Relaxed structures from a DFT study of these cases:
- W on In's site with added H near the interface of amorphous HfO2 on amorphous In3GaZn2O8
- W on In's site near the interface of amorphous HfO2 on amorphous In3GaZn2O8

They can include metastable forms and reference structures, such as a clean host or a free molecule. Learned potentials proposed many of the starting structures, and made any amorphous part.

A periodic cell (Ga10HHf40In29O160WZn20), relaxed in r2SCAN:
261
Lattice="11 0 0 0 11 0 0 0 26.6804" pbc="T T T"
O 4.338 5.709 0.317
In 1.735 9.236 0.285
O 5.084 10.966 0.495
Ga 0.818 4.067 0.741
O 3.489 8.233 0.72
O 10.482 5.361 0.875
In 9.611 1.809 0.955
Zn 5.082 1.843 1.066
O 0.441 7.724 1.107
O 6.982 5.276 1.431
Zn 6.913 7.376 1.422
O 8.864 7.324 1.549
O 7.422 9.634 1.475
In 9.628 9.363 1.815
O 0.56 2.588 1.886
O 0.714 10.154 1.92
O 1.933 5.016 1.994
In 4.859 9.485 1.972
In 1.841 0.921 2.061
In 3.674 6.468 2.111
Zn 7.242 0.364 2.342
In 8.88 5.253 2.317
O 3.558 2.129 2.371
Ga 0.754 6.44 2.424
O 9.248 0.375 2.488
O 6.387 2.218 2.535
Zn 5.942 4.085 2.508
O 9.113 3.178 2.725
O 5.401 7.582 2.754
O 3.142 10.382 2.962
Zn 3.016 3.751 3.277
O 2.146 7.297 3.326
O 4.579 4.989 3.487
O 5.803 10.652 3.564
O 10.529 5.855 3.661
Zn 4.311 0.878 3.77
In 1.585 9.21 3.794
In 10.959 3.384 3.94
O 10.305 9.037 3.909
Zn 7.771 2.386 3.952
O 0.703 1.255 4.217
O 7.9 5.611 4.209
In 9.99 0.075 4.551
In 5.797 6.572 4.652
In 9.286 7.343 4.719
O 1.857 3.768 4.825
O 7.319 8.057 4.942
O 8.049 0.661 4.952
In 6.675 9.916 5.35
O 3.555 1.347 5.428
O 7.059 3.065 5.644
O 9.78 3.653 5.63
Ga 8.088 4.631 5.817
O 3.905 6.873 5.766
O 1.915 9.144 5.869
In 2.624 5.226 6.107
In 1.59 1.406 6.162
O 6.327 5.447 6.323
O 4.794 9.672 6.447
O 10.792 0.076 6.562
O 9.965 7.978 6.6
Ga 3.433 8.406 6.64
Ga 4.274 0.413 6.84
Zn 5.476 3.562 6.778
In 7.654 1.438 6.952
Zn 0.381 9.222 7.039
O 7.523 10.361 7.219
O 0.975 5.542 7.312
O 5.579 1.566 7.391
O 3.775 4.146 7.43
O 8.813 5.347 7.447
In 10.552 3.99 7.637
O 2.744 0.403 7.852
O 0.869 2.333 7.942
Ga 9.227 7.064 7.956
O 9.101 2.34 8.096
Zn 6.528 6.011 8.105
O 2.94 8.084 8.49
In 10.382 0.634 8.562
O 6.349 4.062 8.749
Zn 1.46 6.65 8.775
O 7.612 7.55 8.775
O 0.561 9.695 9.034
In 7.006 9.65 9.057
O 10.537 7.064 9.35
Zn 5.416 1.371 9.373
Zn 2.125 2.076 9.381
In 4.329 4.465 9.433
In 2.744 10.025 9.456
O 5.019 10.428 9.593
O 7.27 1.295 9.715
In 8.022 3.382 9.748
O 5.337 6.392 9.685
O 9.001 10.083 9.725
O 10.056 4.264 9.81
O 3.995 2.487 9.916
O 2.635 5.686 10.116
Ga 10.312 8.834 10.217
O 10.437 1.164 10.552
In 3.784 7.365 10.617
O 2.299 0.561 10.762
Ga 9.783 5.885 10.792
In 6.945 7.023 10.981
In 8.477 0.637 11.238
O 1.628 3.045 11.176
O 7.976 5.245 11.181
O 6.673 9.084 11.198
O 9.098 7.633 11.29
O 1.435 7.756 11.291
O 3.575 9.185 11.458
In 10.617 3.005 11.634
Ga 5.176 10.158 11.574
O 8.526 2.72 11.801
Zn 0.748 0.286 11.852
In 3.56 1.982 11.957
In 2.003 4.901 12.005
O 3.969 4.13 12.121
O 10.734 9.513 12.062
O 10.855 5.293 12.206
O 5.436 0.924 12.254
O 5.207 6.811 12.447
H 1.763 9.946 12.81
Zn 8.056 4.229 12.931
W 1.21 8.336 12.947
In 8.863 8.84 12.981
O 8.029 10.764 13.039
O 10.825 1.411 13.167
Ga 4.971 5.147 13.22
O 2.081 6.55 13.471
O 2.662 1.079 13.624
O 5.172 9.861 13.65
O 6.378 4.152 13.788
O 1.175 3.887 13.948
O 10.718 7.683 13.855
Zn 5.76 8.019 13.94
O 7.634 7.615 14.016
Hf 6.311 0.449 14.236
Zn 3.353 10.399 14.324
O 9.27 4.588 14.392
Hf 0.081 5.565 14.379
O 2.285 8.692 14.559
Zn 9.758 0.67 14.719
Hf 1.16 2.005 14.697
O 4.279 5.321 14.964
O 5.178 1.959 15.106
O 8.034 0.432 15.415
Hf 3.104 6.944 15.429
O 0.463 10.865 15.373
Zn 8.268 6.733 15.569
O 10.397 2.377 15.687
O 4.855 7.979 15.667
Hf 5.791 3.921 15.77
O 1.506 5.795 15.941
O 2.419 2.358 16.247
O 10.025 6.016 16.193
O 5.776 10.767 16.156
O 3.068 10.695 16.271
O 7.473 2.842 16.354
Hf 9.261 3.879 16.403
O 6.902 5.495 16.365
Hf 4.287 1.216 16.85
Hf 1.319 9.767 16.776
O 7.626 7.982 17.027
O 2.424 7.861 17.238
Hf 5.781 8.954 17.188
Hf 7.77 0.962 17.334
O 4.605 3.434 17.327
O 10.762 8.318 17.4
O 0.102 4.126 17.586
Hf 0.609 6.44 17.689
O 9.468 10.731 17.678
Hf 1.992 3.344 17.915
O 8.627 4.709 18.162
O 5.91 1.305 18.294
O 9.191 2.12 18.273
Hf 7.068 6.047 18.34
O 5.28 7.415 18.421
Hf 9.004 8.85 18.352
O 4.47 9.932 18.515
O 7.196 10.065 18.505
O 1.255 10.716 18.51
O 3.329 1.9 18.682
O 2.16 5.2 18.734
O 0.856 2.175 19.134
Hf 10.439 0.61 19.274
O 5.96 4.832 19.308
Hf 5.213 3.025 19.443
Hf 10.025 3.717 19.434
Hf 3.622 8.187 19.435
O 10.661 5.901 19.5
O 8.326 7.224 19.486
O 1.496 7.751 19.741
O 9.989 9.52 20.008
Hf 5.877 10.733 20.035
Hf 2.472 0.719 20.129
O 6.805 2.447 20.488
O 4.494 1.059 20.73
O 9.782 1.988 20.724
O 8.653 4.543 20.678
Hf 1.516 5.803 20.657
O 3.625 6.59 20.666
O 2.696 9.753 20.752
O 5.053 9.053 20.898
O 0.601 0.219 21.027
O 0.441 4.032 21.047
O 4.268 3.708 21.131
Hf 9.281 6.363 21.152
Hf 0.686 9.099 21.209
O 7.307 10.652 21.378
O 2.271 1.965 21.737
O 0.097 7.003 21.871
Hf 7.501 3.479 21.987
Hf 0.277 2.175 22.12
O 8.02 7.621 22.089
Hf 4.399 5.504 22.232
O 6.411 5.192 22.379
O 2.253 5.646 22.537
Hf 3.894 9.143 22.622
Hf 4.143 2.165 22.663
Hf 8.201 9.536 22.671
O 1.958 8.573 22.823
O 10.219 9.4 22.797
O 4.171 0.046 23.113
O 8.863 5.357 23.052
O 6.189 2.359 23.228
O 8.916 2.612 23.268
O 4.808 7.37 23.263
O 4.031 4.058 23.619
O 0.583 0.686 23.732
O 0.444 3.271 23.826
Hf 7.263 6.582 23.808
Hf 1.353 6.872 23.844
O 8.619 10.925 24.239
O 7.276 8.647 24.26
O 3.218 1.852 24.567
Hf 9.719 4.214 24.559
Hf 7.52 1.698 24.675
Hf 10.503 10.241 24.709
O 3.764 9.191 24.848
O 6.13 0.184 24.901
O 10.936 5.906 24.895
O 5.761 5.783 24.991
O 2.808 6.299 25.043
O 0.59 8.498 25.241
Hf 4.121 0.12 25.268
Hf 1.169 1.878 25.291
O 8.021 3.513 25.466
O 8.423 6.238 25.465
Hf 3.854 4.283 25.596
Hf 4.494 7.366 25.602
Hf 7.272 9.892 26.088
O 10.844 0.54 26.215
O 10.579 3.091 26.179
O 9.283 9.139 26.206
O 5.294 3.105 26.318
O 2.15 3.514 26.274
Zn 6.736 4.661 26.316
Hf 10.036 7.109 26.354
O 2.384 0.294 26.493
O 6.061 8.26 26.543
O 7.924 0.955 26.619

A periodic cell (Ga10HHf40In29O160WZn20, charge +3, net moment 1 μB), relaxed in r2SCAN:
261
Lattice="11 0 0 0 11 0 0 0 26.6804" pbc="T T T"
In 1.728 9.233 0.25
O 4.354 5.716 0.34
O 5.085 10.981 0.497
Ga 0.839 4.065 0.732
O 3.469 8.238 0.737
In 9.638 1.813 0.931
O 10.511 5.377 0.911
Zn 5.07 1.852 1.032
O 0.411 7.765 1.142
O 6.992 5.281 1.44
Zn 6.919 7.381 1.42
O 7.421 9.625 1.478
O 8.862 7.318 1.659
In 9.624 9.374 1.777
In 1.886 0.939 1.944
O 0.577 2.599 1.907
In 4.874 9.48 1.943
O 0.709 10.196 1.899
O 1.947 5.023 1.987
In 3.659 6.489 2.113
Zn 7.22 0.407 2.216
In 8.876 5.214 2.315
O 3.571 2.149 2.367
Zn 5.876 4.093 2.419
Ga 0.733 6.42 2.406
O 9.238 0.386 2.452
O 6.38 2.245 2.51
O 9.135 3.167 2.787
O 5.396 7.583 2.766
O 3.147 10.405 2.923
Zn 3.003 3.764 3.252
O 2.114 7.283 3.343
O 4.586 4.992 3.505
O 5.802 10.68 3.53
O 10.527 5.814 3.668
In 1.57 9.222 3.67
Zn 4.287 0.877 3.756
Zn 7.709 2.408 3.928
O 10.294 9.067 3.9
In 10.983 3.399 3.964
O 0.693 1.283 4.236
O 7.915 5.567 4.272
In 9.973 0.118 4.459
In 5.821 6.523 4.623
In 9.247 7.344 4.581
O 1.878 3.831 4.819
O 8.026 0.661 4.9
O 7.3 8.035 4.94
In 6.647 9.901 5.282
O 3.559 1.373 5.437
O 7.058 3.078 5.679
O 9.811 3.584 5.715
O 3.942 6.903 5.729
O 1.886 9.297 5.753
Ga 8.123 4.596 5.874
In 1.579 1.213 6.142
In 2.72 5.223 6.1
O 6.363 5.48 6.412
O 4.783 9.699 6.418
O 10.688 0.043 6.509
O 9.944 7.781 6.508
Ga 3.378 8.462 6.506
Ga 4.326 0.451 6.824
Zn 0.267 9.145 6.83
In 7.712 1.394 6.854
Zn 5.519 3.597 6.898
O 7.492 10.322 7.176
O 1.087 5.513 7.331
O 5.652 1.548 7.405
In 10.714 3.975 7.615
O 3.87 4.31 7.561
O 8.794 5.127 7.605
O 2.807 0.415 7.854
O 0.849 2.222 7.92
Ga 9.195 6.91 7.886
Zn 6.189 6.349 8.02
O 2.865 8.086 8.288
O 8.899 2.115 8.36
In 10.417 0.581 8.558
O 7.644 7.507 8.736
Zn 1.574 6.65 8.774
O 0.534 9.659 8.799
O 6.26 3.753 8.976
In 7.179 9.581 9.046
O 10.527 6.978 9.219
Zn 5.705 1.842 9.348
Zn 2.18 1.988 9.341
In 2.593 9.947 9.32
In 8.194 3.771 9.584
In 4.285 4.535 9.638
O 5.394 6.406 9.749
O 9.142 10.073 9.693
O 10.258 4.3 9.757
O 3.997 2.462 9.895
Ga 10.42 8.724 10.029
O 6.673 0.4 10.098
O 4.495 9.536 10.204
O 2.692 5.969 10.298
O 10.534 1.087 10.584
O 2.327 0.44 10.727
Ga 9.966 5.978 10.812
In 3.972 7.601 10.828
In 7.065 7.045 11.05
In 8.519 0.665 11.146
O 1.702 3.025 11.134
O 0.95 8.071 11.119
O 8.171 5.34 11.153
O 6.87 9.062 11.191
O 9.298 7.768 11.295
O 8.473 2.754 11.515
In 10.646 3.017 11.52
Ga 5.573 10.4 11.515
In 3.561 1.952 11.93
Zn 0.884 0.413 11.983
O 4.061 4.176 12.013
In 2.058 4.874 12.043
O 10.92 5.203 12.182
O 5.455 1.103 12.359
O 5.295 6.86 12.441
O 3.011 8.829 12.457
Zn 8.101 4.148 12.882
W 1.311 8.308 12.899
O 0.16 9.807 12.93
O 8.142 10.827 13.002
In 9.044 8.892 13.065
O 10.791 1.619 13.161
Ga 5.014 5.181 13.203
O 2.513 0.959 13.514
O 2.058 6.545 13.451
O 5.273 9.917 13.501
O 6.422 4.181 13.75
O 10.717 7.498 13.774
O 1.333 3.941 13.937
O 7.698 7.638 13.94
Zn 5.84 8.099 13.94
Hf 6.32 0.52 14.273
O 9.297 4.525 14.348
Zn 3.391 10.294 14.25
Hf 0.073 5.571 14.394
H 0.433 10.381 14.522
Zn 9.635 0.956 14.597
Hf 1.204 2.122 14.689
O 2.007 8.729 14.797
O 4.286 5.376 14.913
O 5.146 1.995 15.098
O 8.036 0.475 15.416
Hf 3.076 6.999 15.433
O 0.345 10.874 15.363
Zn 8.263 6.761 15.537
O 4.816 8.074 15.592
O 10.477 2.439 15.698
Hf 5.792 3.949 15.758
O 1.505 5.836 15.961
O 5.742 10.77 16.102
O 2.443 2.396 16.241
O 9.993 5.987 16.189
O 3.04 10.745 16.183
O 7.472 2.855 16.322
O 6.92 5.507 16.349
Hf 9.25 3.906 16.427
Hf 4.277 1.229 16.844
Hf 1.402 9.672 16.805
O 7.627 8.005 16.989
Hf 5.777 8.972 17.176
O 4.631 3.462 17.32
O 2.496 7.893 17.307
Hf 7.784 0.984 17.353
O 10.782 8.306 17.387
O 0.103 4.154 17.607
Hf 0.583 6.411 17.723
O 9.47 10.742 17.677
Hf 1.995 3.357 17.933
O 9.208 2.144 18.24
O 8.616 4.714 18.179
O 5.917 1.315 18.27
Hf 7.058 6.064 18.336
Hf 9.009 8.858 18.333
O 5.277 7.419 18.378
O 4.459 9.947 18.487
O 7.189 10.073 18.475
O 1.299 10.698 18.491
O 3.343 1.915 18.672
O 2.155 5.211 18.742
O 0.869 2.162 19.116
Hf 10.462 0.602 19.262
O 5.971 4.85 19.324
Hf 5.227 3.036 19.434
Hf 3.615 8.177 19.422
Hf 10.019 3.719 19.451
O 10.646 5.897 19.523
O 8.321 7.238 19.473
O 1.482 7.74 19.743
O 10.008 9.517 19.984
Hf 5.882 10.729 20.029
Hf 2.494 0.706 20.114
O 6.817 2.445 20.473
O 4.505 1.056 20.721
O 9.793 1.974 20.705
O 8.67 4.544 20.715
Hf 1.513 5.803 20.676
O 3.621 6.593 20.668
O 2.701 9.736 20.746
O 5.059 9.051 20.879
O 0.618 0.212 21.012
O 0.461 4.014 21.038
O 4.285 3.705 21.131
Hf 9.266 6.381 21.159
Hf 0.687 9.094 21.207
O 7.318 10.66 21.364
O 2.283 1.954 21.724
O 0.09 6.997 21.885
Hf 7.481 3.475 21.983
Hf 0.293 2.161 22.097
O 7.995 7.636 22.091
Hf 4.403 5.499 22.227
O 6.414 5.198 22.389
O 2.257 5.644 22.55
Hf 3.895 9.134 22.604
Hf 4.146 2.16 22.654
Hf 8.186 9.547 22.674
O 1.954 8.569 22.827
O 10.202 9.409 22.791
O 4.19 0.032 23.106
O 8.865 5.394 23.086
O 6.189 2.356 23.239
O 8.9 2.622 23.267
O 4.808 7.372 23.271
O 4.033 4.054 23.621
O 0.589 0.675 23.72
O 0.444 3.26 23.816
Hf 7.255 6.592 23.811
Hf 1.351 6.87 23.846
O 7.268 8.653 24.276
O 8.612 10.928 24.264
Hf 9.726 4.204 24.537
O 3.216 1.835 24.554
Hf 7.514 1.71 24.684
Hf 10.501 10.246 24.693
O 6.133 0.188 24.91
O 10.929 5.906 24.913
O 3.74 9.189 24.858
O 5.753 5.788 24.997
O 2.802 6.297 25.067
Hf 4.128 0.113 25.249
O 0.577 8.493 25.245
Hf 1.18 1.888 25.261
O 8.055 3.507 25.495
O 8.395 6.268 25.516
Hf 3.868 4.299 25.596
Hf 4.486 7.369 25.598
Hf 7.271 9.884 26.078
O 10.852 0.555 26.204
O 10.604 3.115 26.189
O 9.285 9.133 26.228
O 5.319 3.13 26.322
O 2.18 3.492 26.285
Zn 6.771 4.692 26.299
Hf 10.035 7.098 26.358
O 2.391 0.296 26.499
O 6.036 8.277 26.57
O 7.912 0.958 26.657

A periodic cell (Ga10HHf40In29O160WZn20, charge +1, net moment 1 μB), relaxed in r2SCAN:
261
Lattice="11 0 0 0 11 0 0 0 26.6804" pbc="T T T"
O 4.348 5.719 0.326
In 1.734 9.238 0.282
O 5.085 10.981 0.512
Ga 0.827 4.07 0.747
O 3.487 8.24 0.732
O 10.503 5.376 0.901
In 9.622 1.813 0.958
Zn 5.087 1.857 1.068
O 0.431 7.748 1.123
O 6.99 5.283 1.439
Zn 6.917 7.382 1.428
O 7.429 9.635 1.483
O 8.866 7.329 1.572
In 9.632 9.372 1.815
O 0.576 2.592 1.905
O 0.718 10.169 1.93
In 1.866 0.924 2.021
O 1.941 5.023 1.998
In 4.865 9.487 1.97
In 3.672 6.48 2.114
Zn 7.237 0.384 2.302
In 8.885 5.255 2.325
O 3.568 2.135 2.38
Ga 0.749 6.441 2.42
O 9.248 0.384 2.495
O 6.396 2.234 2.537
Zn 5.937 4.095 2.497
O 9.125 3.182 2.74
O 5.401 7.589 2.768
O 3.145 10.388 2.965
Zn 3.019 3.761 3.269
O 2.14 7.3 3.329
O 4.584 4.996 3.492
O 5.808 10.669 3.559
O 10.53 5.87 3.672
Zn 4.304 0.877 3.777
In 1.583 9.215 3.775
In 10.97 3.381 3.946
O 10.304 9.052 3.917
Zn 7.771 2.385 3.954
O 0.693 1.261 4.243
O 7.907 5.616 4.22
In 9.983 0.084 4.548
In 5.798 6.571 4.654
In 9.282 7.348 4.706
O 1.862 3.791 4.814
O 7.319 8.062 4.941
O 8.048 0.663 4.961
In 6.67 9.921 5.335
O 3.545 1.345 5.436
O 9.787 3.648 5.632
O 7.065 3.063 5.652
Ga 8.093 4.627 5.819
O 3.897 6.873 5.764
O 1.903 9.156 5.853
In 2.628 5.222 6.113
In 1.583 1.36 6.175
O 6.326 5.447 6.322
O 4.786 9.67 6.425
O 10.772 0.058 6.567
O 9.963 7.96 6.591
Ga 3.419 8.411 6.625
Ga 4.273 0.407 6.842
Zn 5.481 3.56 6.785
In 7.649 1.431 6.959
Zn 0.373 9.207 7.033
O 7.505 10.354 7.211
O 0.98 5.529 7.319
O 5.575 1.563 7.388
O 3.784 4.154 7.437
O 8.813 5.335 7.447
In 10.554 3.978 7.638
O 2.738 0.375 7.844
O 0.868 2.316 7.936
Ga 9.221 7.053 7.95
O 9.104 2.327 8.092
Zn 6.521 6.003 8.107
O 2.929 8.081 8.469
In 10.377 0.619 8.566
O 6.35 4.051 8.751
Zn 1.459 6.645 8.78
O 7.608 7.542 8.765
O 0.553 9.683 9.022
In 7.002 9.642 9.052
O 10.53 7.057 9.341
Zn 5.418 1.363 9.377
Zn 2.113 2.066 9.384
In 4.331 4.454 9.448
In 2.74 10.008 9.456
O 5.016 10.422 9.576
O 7.275 1.282 9.705
In 8.025 3.373 9.746
O 5.336 6.383 9.684
O 8.999 10.075 9.712
O 10.055 4.254 9.802
O 3.988 2.473 9.903
O 2.635 5.682 10.115
Ga 10.307 8.825 10.214
O 10.436 1.157 10.551
In 3.789 7.348 10.63
O 2.292 0.55 10.752
Ga 9.78 5.876 10.784
In 6.946 7.014 10.985
In 8.478 0.629 11.238
O 1.625 3.036 11.165
O 7.974 5.236 11.171
O 6.66 9.072 11.172
O 9.092 7.625 11.284
O 1.427 7.76 11.265
O 3.574 9.178 11.433
In 10.616 2.996 11.644
Ga 5.174 10.151 11.568
O 8.524 2.712 11.792
Zn 0.75 0.28 11.859
In 3.558 1.973 11.949
In 2.002 4.885 12.004
O 3.978 4.128 12.091
O 10.724 9.508 12.05
O 5.432 0.918 12.236
O 10.852 5.282 12.192
O 5.205 6.807 12.44
H 1.762 9.933 12.776
Zn 8.053 4.219 12.929
W 1.209 8.324 12.93
In 8.87 8.829 12.986
O 8.016 10.743 13.024
O 10.818 1.402 13.166
Ga 4.968 5.139 13.214
O 2.081 6.542 13.445
O 2.657 1.07 13.61
O 5.168 9.855 13.635
O 6.374 4.147 13.78
O 10.717 7.676 13.842
O 1.173 3.875 13.928
Zn 5.757 8.016 13.943
O 7.63 7.602 14.003
Hf 6.308 0.444 14.236
Zn 3.355 10.398 14.329
O 9.274 4.568 14.382
Hf 0.074 5.553 14.369
O 2.302 8.685 14.513
Zn 9.763 0.665 14.736
Hf 1.161 1.995 14.699
O 4.272 5.315 14.951
O 5.174 1.954 15.099
O 8.032 0.429 15.408
Hf 3.098 6.942 15.415
O 0.468 10.859 15.368
Zn 8.259 6.735 15.572
O 10.404 2.375 15.688
O 4.85 7.974 15.666
Hf 5.789 3.918 15.767
O 1.5 5.785 15.921
O 5.77 10.761 16.146
O 2.42 2.356 16.244
O 10.019 6.012 16.178
O 7.472 2.839 16.348
O 3.062 10.689 16.271
Hf 9.259 3.875 16.403
O 6.896 5.493 16.364
Hf 4.283 1.213 16.849
Hf 1.31 9.766 16.792
O 7.622 7.983 17.026
O 2.395 7.861 17.203
Hf 5.777 8.952 17.19
Hf 7.77 0.962 17.332
O 4.606 3.432 17.324
O 10.751 8.314 17.402
O 0.1 4.13 17.582
Hf 0.604 6.436 17.674
O 9.469 10.733 17.679
Hf 1.991 3.346 17.913
O 8.628 4.713 18.16
O 5.909 1.304 18.29
O 9.189 2.125 18.27
Hf 7.065 6.046 18.341
O 5.277 7.416 18.424
Hf 8.999 8.852 18.358
O 4.47 9.934 18.518
O 7.194 10.068 18.503
O 1.253 10.719 18.519
O 3.327 1.902 18.682
O 2.158 5.204 18.727
O 0.853 2.181 19.135
Hf 10.435 0.615 19.278
O 5.963 4.828 19.31
Hf 5.211 3.023 19.443
Hf 10.026 3.724 19.434
O 10.665 5.911 19.498
O 8.32 7.225 19.489
Hf 3.638 8.194 19.46
O 1.513 7.763 19.749
O 9.991 9.522 20.011
Hf 5.879 10.741 20.036
Hf 2.471 0.726 20.134
O 6.803 2.437 20.489
O 4.492 1.062 20.734
O 9.778 1.998 20.726
O 8.654 4.549 20.684
Hf 1.52 5.811 20.654
O 3.633 6.583 20.67
O 2.697 9.765 20.769
O 5.051 9.055 20.904
O 0.598 0.229 21.032
O 0.441 4.039 21.048
O 4.277 3.709 21.139
Hf 9.283 6.37 21.151
Hf 0.689 9.105 21.213
O 7.306 10.651 21.383
O 2.272 1.972 21.743
O 0.1 7.01 21.871
Hf 7.5 3.474 21.982
Hf 0.277 2.184 22.118
O 8.021 7.626 22.095
Hf 4.402 5.503 22.238
O 6.416 5.193 22.387
O 2.254 5.648 22.539
Hf 3.892 9.151 22.632
Hf 4.144 2.168 22.667
Hf 8.2 9.54 22.679
O 1.957 8.578 22.834
O 10.217 9.407 22.804
O 4.182 0.052 23.125
O 8.873 5.369 23.061
O 6.192 2.361 23.238
O 8.912 2.619 23.275
O 4.804 7.378 23.273
O 4.032 4.06 23.628
O 0.585 0.69 23.736
O 0.442 3.275 23.833
Hf 7.27 6.582 23.81
Hf 1.355 6.872 23.844
O 7.279 8.646 24.273
O 8.617 10.928 24.256
O 3.216 1.851 24.575
Hf 9.719 4.221 24.561
Hf 7.52 1.706 24.684
Hf 10.506 10.248 24.71
O 6.133 0.189 24.918
O 10.94 5.911 24.909
O 3.759 9.201 24.862
O 5.765 5.792 24.997
O 2.81 6.303 25.053
O 0.59 8.502 25.249
Hf 4.127 0.127 25.277
Hf 1.171 1.89 25.286
O 8.033 3.513 25.484
O 8.425 6.239 25.481
Hf 3.858 4.294 25.603
Hf 4.496 7.372 25.602
Hf 7.279 9.892 26.091
O 10.851 0.551 26.221
O 10.588 3.107 26.196
O 9.289 9.144 26.22
O 5.302 3.119 26.328
O 2.162 3.512 26.287
Zn 6.747 4.675 26.317
Hf 10.04 7.114 26.36
O 2.389 0.3 26.515
O 7.924 0.959 26.642
O 6.054 8.274 26.561
